Relaxed crystal structures

AuCd2 (Fm-3m), relaxed in r2SCAN:
{"group": "Fm-3m", "cell": {"a": 6.504}, "sites": [["Au", "4a", 0, 0, 0], ["Cd", "8c", 0.25, 0.25, 0.25]]}

Ti2IrAu (Fm-3m), relaxed in r2SCAN:
{"group": "Fm-3m", "cell": {"a": 6.344}, "sites": [["Au", "4a", 0, 0, 0], ["Ir", "4b", 0.5, 0.5, 0.5], ["Ti", "8c", 0.25, 0.25, 0.25]]}

Ti2IrAu (I4/mmm), no spin, relaxed in r2SCAN:
{"group": "I4/mmm", "cell": {"a": 4.024, "c": 7.662}, "sites": [["Au", "2a", 0, 0, 0], ["Ir", "2b", 0, 0, 0.5], ["Ti", "4d", 0, 0.5, 0.25]]}

Ti2AuZn (I4/mmm), relaxed in r2SCAN:
{"group": "I4/mmm", "cell": {"a": 4.006, "c": 8.035}, "sites": [["Ti", "4d", 0, 0.5, 0.25], ["Au", "2a", 0, 0, 0], ["Zn", "2b", 0, 0, 0.5]]}

Ti2NbAu (Fm-3m), relaxed in r2SCAN:
{"group": "Fm-3m", "cell": {"a": 6.42}, "sites": [["Au", "4a", 0, 0, 0], ["Nb", "4b", 0.5, 0.5, 0.5], ["Ti", "8c", 0.25, 0.25, 0.25]]}

NbAu2Zn (Fm-3m), relaxed in r2SCAN:
{"group": "Fm-3m", "cell": {"a": 6.46}, "sites": [["Nb", "4a", 0, 0, 0], ["Zn", "4b", 0.5, 0.5, 0.5], ["Au", "8c", 0.25, 0.25, 0.25]]}

Mg2RhAu (Fm-3m), relaxed in r2SCAN:
{"group": "Fm-3m", "cell": {"a": 6.324}, "sites": [["Au", "4a", 0, 0, 0], ["Rh", "4b", 0.5, 0.5, 0.5], ["Mg", "8c", 0.25, 0.25, 0.25]]}
